Relaxed surfaces of SrLa4Si3O13 (P63)

Miller indices refer to the conventional cell with roughly a = 9.8 Å, c = 7.3 Å. A slab's termination, or an adsorbate's site, needn't be the most stable one. Unless it was free, the lattice is the bulk crystal's, which may come from another functional.

A (0001) slab (16 La, 52 O, 12 Si and 4 Sr atoms), relaxed in r2SCAN with the first 34 atoms held:
84
Lattice="9.7069 0 0 -4.8534 8.4064 0 0 0 30.1329" pbc="T T F"
O 0.776 4.063 13.218
O -1.722 5.703 13.218
O 0.947 7.046 13.218
O 0 0 13.325
Si 5.967 0.252 13.258
O 4.538 1.032 13.294
La -1.066 2.059 13.272
Si 2.088 3.113 13.258
O 6.544 3.414 13.294
O 3.479 3.96 13.294
Si 6.505 5.042 13.258
La 3.603 6.454 13.272
La -2.538 8.3 13.272
O 6.795 0.755 14.58
O 2.11 2.144 14.58
O 5.656 5.507 14.58
La 4.853 2.802 15.066
Sr 0 5.604 15.067
O -0.782 2.844 15.598
O 2.782 6.307 15.598
O -2 7.662 15.598
O 3.907 1.36 16.842
O 6.576 2.703 16.842
O 4.078 4.343 16.842
O 0 0 16.949
La 7.391 0.106 16.895
La 1.25 1.952 16.895
Si -1.652 3.365 16.881
O 1.375 4.446 16.917
O -1.69 4.993 16.917
Si 2.765 5.294 16.881
La 5.919 6.348 16.895
O 0.315 7.374 16.917
Si -1.114 8.154 16.881
Sr 0 5.604 8
O -0.553 3.012 8.384
O 2.521 6.421 8.384
O -1.968 7.379 8.384
O 3.604 1.311 9.581
O 6.769 2.466 9.581
Si -1.566 3.302 9.626
O 4.187 4.629 9.581
Si 2.777 5.399 9.626
Si -1.211 8.112 9.626
O 0 0 9.72
La 7.379 0.09 9.704
La 1.242 1.971 9.704
O 1.447 4.447 9.733
O -1.725 4.93 9.733
La 5.939 6.346 9.704
O 0.279 7.436 9.733
O -0.725 2.904 11.006
O 2.701 6.327 11.006
O -1.976 7.582 11.006
Sr 4.853 2.802 11.138
La 0 5.604 11.454
O 6.895 0.726 12.01
O 2.035 2.072 12.01
O 5.63 5.608 12.01
O -0.814 2.901 18.224
O 2.748 6.251 18.224
O -1.934 7.66 18.224
Sr 4.853 2.802 18.574
La 0 5.604 18.832
O 6.988 0.714 19.268
O 1.978 1.998 19.268
O 5.595 5.695 19.268
O 4.56 0.992 20.38
La -1.06 2.059 20.42
O 6.568 3.453 20.38
O 3.432 3.962 20.38
La 3.6 6.458 20.42
La -2.54 8.295 20.42
Si 6.031 0.285 20.535
Si 2.085 3.041 20.535
Si 6.445 5.08 20.535
O 0.708 3.885 20.566
O -1.843 5.851 20.566
O 1.135 7.077 20.566
O 0 0 20.681
O 6.644 1.08 21.837
O 2.467 2.113 21.837
O 5.449 5.214 21.837
La 4.853 2.802 22.009

A (21-30) slab (32 La, 104 O, 24 Si and 8 Sr atoms), relaxed in r2SCAN with the first 66 atoms held:
168
Lattice="7.2471 0 0 0 25.6819 0 0 0 29.1659" pbc="T T F"
Si 1.803 11.683 12.325
La 1.817 15.009 12.289
La 1.817 21.694 12.264
Sr 3.612 3.669 12.465
La 7.234 3.669 12.465
O 5.462 5.466 12.489
O 4.143 0.81 12.711
O 6.749 0.861 12.741
La 1.817 25.668 12.841
O 0.52 17.128 12.945
O 3.125 17.18 12.917
Si 5.426 20.396 12.868
O 4.143 21.395 13.043
La 5.44 12.855 13.147
Si 1.803 18.127 13.121
O 6.749 21.343 13.072
O 3.125 11.98 13.247
O 0.52 12.031 13.278
O 1.839 7.375 13.499
La 3.611 9.172 13.524
Sr 7.236 9.172 13.524
Si 5.426 1.158 13.664
La 5.44 16.829 13.724
La 5.44 23.514 13.7
O 5.462 2.749 14.009
Si 5.426 5.963 14.04
O 5.462 19.301 14.073
O 1.763 3.44 14.175
O 5.387 7.577 14.181
O 0.52 24.039 14.349
O 3.125 24.038 14.408
O 5.387 10.539 14.577
O 1.87 14.675 14.583
O 5.494 14.675 14.583
O 1.763 18.812 14.589
O 4.143 5.311 14.817
O 6.749 5.312 14.758
O 5.387 0.228 14.991
O 1.763 21.774 14.985
O 1.839 10.049 15.093
Si 1.803 23.388 15.126
O 1.839 0.92 15.157
La 1.817 12.522 15.441
Si 1.803 2.511 15.502
La 1.817 5.836 15.466
Sr 3.612 20.179 15.642
La 7.234 20.179 15.642
O 5.462 21.976 15.667
O 4.143 17.32 15.888
O 6.749 17.371 15.918
Si 5.426 11.224 16.045
La 1.817 16.495 16.018
O 0.52 7.956 16.122
O 3.125 8.007 16.094
O 4.143 12.222 16.221
O 6.749 12.171 16.249
La 5.44 3.683 16.325
Si 1.803 8.955 16.298
O 3.125 2.808 16.425
O 0.52 2.858 16.455
La 3.611 0 16.701
Sr 7.236 0 16.701
O 1.839 23.885 16.676
Si 5.426 17.667 16.841
La 5.44 7.657 16.902
La 5.44 14.342 16.877
O 1.659 22.269 7.95
O 0.415 16.781 8.339
O 3.197 16.61 8.491
O 1.832 7.161 8.598
O 5.451 2.519 8.711
O 1.83 2.716 8.74
O 1.667 14.368 8.801
Si 1.715 16.036 8.833
O 2.155 19.591 8.946
La 1.844 4.979 9.144
Si 1.857 21.148 9.096
O 5.494 14.45 9.322
La 1.864 24.143 9.318
O 4.023 10.223 9.441
O 6.824 10.288 9.472
Sr 3.601 13.011 9.451
La 7.207 12.961 9.491
O 0.54 0.452 9.694
Si 5.456 3.765 9.681
La 1.824 9.039 9.656
O 3.084 0.487 9.786
Si 1.79 1.555 9.827
O 4.207 4.847 9.774
O 6.742 4.803 9.851
O 3.098 21.842 10.018
O 0.516 21.351 10.087
La 3.516 18.036 10.201
Sr 0.081 18.289 10.161
La 5.46 21.949 10.244
Si 5.402 10.366 10.32
La 5.447 0.712 10.398
O 1.752 16.477 10.494
La 5.447 6.875 10.617
Si 5.457 15.132 10.8
O 5.414 11.924 10.866
O 1.772 12.576 10.979
O 5.47 16.736 10.972
O 5.459 2.953 11.148
O 1.721 2.216 11.345
O 0.47 7.521 11.264
O 3.162 7.52 11.297
O 5.38 19.78 11.35
O 5.459 23.835 11.253
O 6.758 14.425 11.55
O 1.698 23.836 11.506
O 5.384 9.308 11.585
O 4.154 14.506 11.594
O 1.785 5.26 11.767
O 1.838 19.231 11.916
Si 1.803 6.869 11.952
O 1.841 10.083 12.003
O 5.462 10.12 17.25
O 5.464 19.268 17.163
Si 5.427 22.482 17.214
O 5.408 24.091 17.399
O 0.531 14.845 17.572
O 3.134 14.926 17.616
O 1.76 20.043 17.581
O 5.322 5.515 17.66
O 5.344 1.452 17.821
O 1.756 9.571 17.816
O 1.836 5.516 17.913
O 4.094 21.829 17.902
O 6.785 21.831 17.869
O 1.835 0.716 18.018
O 1.846 12.615 18.194
O 5.395 16.775 18.187
O 1.79 17.426 18.3
Si 1.834 14.219 18.366
La 1.823 22.476 18.549
O 5.376 12.873 18.672
La 1.823 2.957 18.768
Si 1.778 18.984 18.845
La 1.836 7.402 18.922
Sr 3.705 11.062 19.005
La 7.14 11.315 18.964
O 6.721 7.509 19.148
O 4.139 8 19.079
Si 5.414 2.114 19.338
O 3.118 24.548 19.315
O 6.707 3.182 19.38
O 0.584 24.503 19.392
O 4.164 3.217 19.472
La 5.448 20.312 19.51
Si 1.832 25.586 19.485
Sr 7.225 16.34 19.715
La 3.583 16.39 19.675
O 0.399 19.127 19.725
O 3.2 19.063 19.694
La 5.487 5.208 19.848
O 1.87 14.9 19.844
La 5.468 24.372 20.022
Si 5.481 8.203 20.07
O 5.779 9.76 20.22
Si 5.339 13.314 20.333
O 5.454 0.953 20.426
O 5.291 14.983 20.365
O 1.828 1.15 20.455
O 5.455 22.19 20.568
O 6.82 12.741 20.675
O 4.038 12.57 20.827
O 5.282 7.081 21.216

A (0001) slab (16 La, 52 O, 12 Si and 4 Sr atoms), relaxed in r2SCAN with the first 34 atoms held:
84
Lattice="9.7069 0 0 -4.8534 8.4064 0 0 0 29.6029" pbc="T T F"
Si 5.967 0.252 12.726
La -1.066 2.059 12.74
Si 2.088 3.113 12.726
O 0.776 4.063 12.687
Si 6.505 5.042 12.726
O -1.722 5.703 12.687
La 3.603 6.454 12.74
O 0.947 7.046 12.687
La -2.538 8.3 12.74
O 0 0 12.794
O 4.538 1.032 12.762
O 6.544 3.414 12.762
O 3.479 3.96 12.762
O 6.795 0.755 14.049
O 2.11 2.144 14.049
O 5.656 5.507 14.049
La 4.853 2.802 14.535
Sr 0 5.604 14.536
O -0.782 2.844 15.067
O 2.782 6.307 15.067
O -2 7.662 15.067
O 3.907 1.36 16.311
O 6.576 2.703 16.311
Si -1.652 3.365 16.35
O 4.078 4.343 16.311
Si 2.765 5.294 16.35
Si -1.114 8.154 16.35
O 0 0 16.417
La 7.391 0.106 16.364
La 1.25 1.952 16.364
O 1.375 4.446 16.386
O -1.69 4.993 16.386
La 5.919 6.348 16.364
O 0.315 7.374 16.386
O -0.787 2.447 8.061
O 3.128 6.501 8.061
O -2.341 7.864 8.061
La 7.405 0.121 9.137
La 1.256 1.933 9.137
O 1.547 4.38 9.111
O -1.834 4.877 9.111
La 5.9 6.353 9.137
O 0.287 7.556 9.111
O 3.644 1.405 9.245
O 6.668 2.454 9.245
Si -1.65 3.266 9.174
O 4.248 4.548 9.245
Si 2.85 5.345 9.174
Si -1.2 8.202 9.174
O 0 0 9.631
O -0.748 3.061 10.564
O 2.576 6.228 10.564
O -1.828 7.524 10.564
Sr 4.853 2.802 10.74
La 0 5.604 10.693
O 6.931 0.729 11.518
O 2.019 2.04 11.518
O 5.61 5.638 11.518
O -0.82 2.961 17.731
O 2.699 6.216 17.731
O -1.88 7.636 17.731
Sr 4.853 2.802 18.034
La 0 5.604 18.09
O 7.029 0.547 18.834
O 1.813 2.046 18.834
O 5.719 5.814 18.834
O 4.556 0.981 19.84
O 6.58 3.455 19.84
O 3.425 3.971 19.84
La -1.069 2.019 19.885
La 3.639 6.471 19.885
La -2.571 8.322 19.885
Si 6.003 0.263 20.082
Si 2.079 3.076 20.082
Si 6.478 5.067 20.082
O 0 0 20.208
O 0.723 3.979 20.246
O -1.769 5.79 20.246
O 1.046 7.043 20.246
O 6.615 1.096 21.349
O 2.495 2.129 21.349
O 5.45 5.181 21.349
La 4.853 2.802 21.546
Sr 0 5.604 21.903

A (10-12) slab (32 La, 104 O, 24 Si and 8 Sr atoms), relaxed in r2SCAN with the first 78 atoms held:
168
Lattice="9.7069 0 0 0 18.3082 0 0 0 30.2888" pbc="T T F"
Si 8.055 6.672 12.119
O 1.69 15.886 12.133
O 2.744 9.857 12.187
Si 6.941 15.595 12.219
O 6.576 6.049 12.345
O 0.802 0.009 12.486
O 2.854 2.391 12.568
La 3.788 14.632 12.649
La 1.25 5.381 12.692
Sr 4.853 0.291 12.895
O 3.907 4.816 12.877
La 0 9.445 12.893
O 7.635 1.147 13.104
O 9.391 13.699 13.076
La 7.391 3.686 13.422
O 5.635 9.617 13.399
Si 1.114 12.968 13.352
O 0 3.609 13.513
O 8.905 6.768 13.518
La 7.169 12.644 13.506
O 4.853 12.763 13.513
Si 3.74 3.351 13.551
O 6.963 15.229 13.817
O 5.169 2.648 13.893
Sr 4.853 6.872 14.004
O 0.947 11.472 13.953
La 0 16.025 14.003
La 3.603 10.949 14.237
La 1.066 1.697 14.279
O 1.942 13.953 14.367
O 7.985 10.238 14.485
O 4.071 16.275 14.475
Si 7.619 0.724 14.684
O 3.163 0.461 14.836
O 2.072 6.437 14.77
Si 6.505 9.646 14.783
O 2.912 3.413 14.965
O 8.931 18.143 15.024
O 0.776 8.732 15.134
O 6.228 18.268 15.052
O 3.479 8.667 15.244
O 6.853 5.193 15.306
Si 3.202 17.261 15.447
O 7.597 2.137 15.515
Si 2.088 7.875 15.547
O 6.544 8.166 15.46
O 1.722 16.638 15.673
O 5.656 10.598 15.814
O 7.707 12.979 15.896
La 8.641 6.913 15.977
La 6.103 15.969 16.019
La 4.853 1.725 16.221
Sr 0 10.879 16.222
O 8.76 15.404 16.204
O 4.538 5.979 16.403
O 2.782 11.735 16.432
O 0.782 1.897 16.727
Si 5.967 5.248 16.679
La 2.538 14.274 16.75
La 2.316 4.925 16.834
O 0 5.043 16.841
O 4.853 14.197 16.841
O 4.051 17.357 16.846
Si 8.593 13.939 16.879
O 2.11 7.509 17.145
O 0.315 13.237 17.221
O 5.8 3.752 17.281
La 4.853 8.306 17.33
Sr 0 17.46 17.331
La 8.457 3.229 17.565
La 5.919 12.286 17.607
O 6.795 6.233 17.695
O 3.131 2.519 17.813
O 8.925 8.555 17.803
Si 2.765 11.312 18.011
Si 1.652 1.927 18.111
O 6.925 17.025 18.098
O 8.017 11.05 18.163
O 4.357 13.163 8.131
O 3.544 15.818 8.13
O 1.551 3.469 8.478
O 3.501 5.561 8.657
O 0.715 5.873 8.687
O 7.184 2.423 8.791
Si 3.427 14.327 8.777
Si 2.036 4.975 8.944
O 1.985 13.711 9.145
La 8.885 3.93 9.41
O 7.408 10.351 9.392
Sr 0.264 8.037 9.507
La 6.117 12.823 9.545
O 4.53 2.829 9.7
O 2.63 9.025 9.736
O 8.619 12.652 9.702
La 4.679 16.973 9.657
Si 6.057 2.319 9.95
La 2.526 11.448 10.102
O 0.624 17.334 10.102
La 2.294 2.113 10.235
O 4.26 14.647 10.228
Si 8.539 11.145 10.266
O 5.996 0.736 10.45
O 0.271 10.402 10.423
O 4.814 11.324 10.545
Sr 0.168 14.553 10.53
O 0.012 2.234 10.576
O 2.207 4.627 10.611
La 4.659 5.191 10.614
La 8.484 0.375 10.978
O 3.063 17.947 11.026
O 6.621 3.397 11.079
La 5.961 9.42 11.065
O 8.896 5.606 11.19
Si 2.78 8.492 11.263
O 8.072 8.139 11.402
Si 1.569 17.347 11.41
O 4.139 7.602 11.479
O 6.84 14.163 11.451
O 1.418 7.673 11.683
O 7.878 11.078 11.79
O 5.632 16.488 11.827
O 8.323 16.365 11.863
O 2.005 12.909 11.979
O 4.091 10.418 18.335
O 7.766 14.03 18.291
O 1.396 10.558 18.414
O 1.844 15.817 18.499
O 8.274 0.949 18.562
O 5.551 0.963 18.65
Si 8.133 9.555 18.833
O 2.824 12.728 18.833
Si 6.905 0.108 18.94
O 1.621 0.478 18.874
O 0.819 2.929 19.114
O 3 5.191 19.165
O 6.66 8.914 19.17
La 3.712 17.493 19.192
La 1.222 8.234 19.302
O 3.781 7.842 19.508
La 9.607 12.329 19.606
Sr 5.034 3.405 19.688
O 7.593 3.958 19.661
O 9.626 6.418 19.696
O 4.896 15.644 19.675
O 5.492 12.401 19.978
Si 1.192 15.746 20.022
O 9.474 16.534 20.002
La 7.338 6.451 20.052
O 9.1 9.705 20.133
Si 3.627 6.337 20.187
La 7.168 15.444 20.184
O 1.075 14.207 20.52
O 7.155 17.99 20.497
La 9.414 0.653 20.611
O 5.106 5.826 20.593
Sr 5.032 9.955 20.638
La 3.704 14.087 20.677
La 0.827 4.771 20.804
O 2.354 16.483 20.904
O 7.906 13.051 20.969
Si 7.695 3.602 21.328
O 2.413 6.493 21.265
Si 6.383 12.634 21.404
O 9.034 2.648 21.558
O 6.293 2.994 21.695
O 8.248 5.086 21.8
O 5.727 14.076 21.871
O 6.105 11.31 22.226

A (10-11) slab (16 La, 52 O, 12 Si and 4 Sr atoms), relaxed in r2SCAN with the first 38 atoms held:
84
Lattice="9.7069 0 0 4.8534 11.099 0 0 0 27.586" pbc="T T F"
Si 7.619 3.551 11.712
O 4.538 9.081 11.777
O 3.163 3.347 11.935
La 9.707 0.479 11.963
O 11.816 10.763 12.025
O 7.597 5.149 12.081
O 4.071 0.858 12.34
O 8.931 2.806 12.302
O 6.228 2.933 12.292
Si 5.967 8.466 12.259
La 12.023 8.204 12.504
O 9.707 8.319 12.475
La 4.853 4.967 12.878
O 6.795 9.711 12.933
Si 3.202 2.091 12.971
O 10.489 5.284 13.309
O 5.8 7.219 13.282
O 1.722 1.564 13.373
La 8.457 6.806 13.709
La 6.103 1.03 13.904
O 3.131 6.202 14.159
O 8.76 0.546 14.25
O 4.051 2.601 14.277
Si 11.359 5.727 14.621
Sr 9.707 2.846 14.709
O 12.561 9.24 14.683
La 7.391 10.731 15.109
O 5.629 4.96 15.23
O 9.707 10.685 15.219
O 10.509 6.943 15.318
Si 13.447 10.45 15.333
O 8.332 4.931 15.354
O 6.925 2.66 15.57
Sr 4.853 7.334 15.624
O 7.635 8.214 15.567
O 11.397 4.517 15.711
Si 6.941 4.266 15.88
O 5.169 9.883 15.869
O 0.666 0.793 7.936
La 8.901 2.462 8.623
O 4.828 6.835 8.921
O 3.231 1.058 9.025
Si 1.682 0.888 9.197
O 3.014 4.677 9.199
Sr 4.537 9.203 9.214
O 9.291 4.828 9.272
O 8.235 0.39 9.847
Si 4.003 5.778 9.83
La 7.232 5.916 9.777
O 5.518 0.096 9.868
O 0.958 2.142 10.089
Sr 4.783 2.466 10.092
O 7.346 3.339 10.096
O 11.969 9.064 10.096
O 6.329 10.678 10.193
Si 11.777 10.649 10.389
O 5.265 4.945 10.517
La 11.028 4.509 10.828
O 6.939 7.958 11.008
La 8.612 10.028 11.006
O 3.184 6.314 11.177
La 10.782 8.98 16.437
O 1.806 1.5 16.514
O 12.543 10.96 16.641
La 3.562 3.34 16.674
O 9.295 2.813 17.192
Si 7.637 8.194 17.199
La 9.835 5.3 17.446
O 7.23 4.495 17.516
O 12.96 8.272 17.507
O 3.883 5.673 17.553
O 7.373 9.757 17.631
O 9.037 7.612 17.717
La 7.266 1.921 17.803
Si 0.923 2.042 17.796
O 6.313 7.41 17.775
O 5.259 3.01 18.315
La 5.143 9.668 18.291
O 1.795 3.268 18.388
Si 3.143 6.909 18.433
O 9.959 0.86 18.709
O 11.329 6.535 18.671
La 5.628 5.349 18.966
O 4.184 7.105 19.668
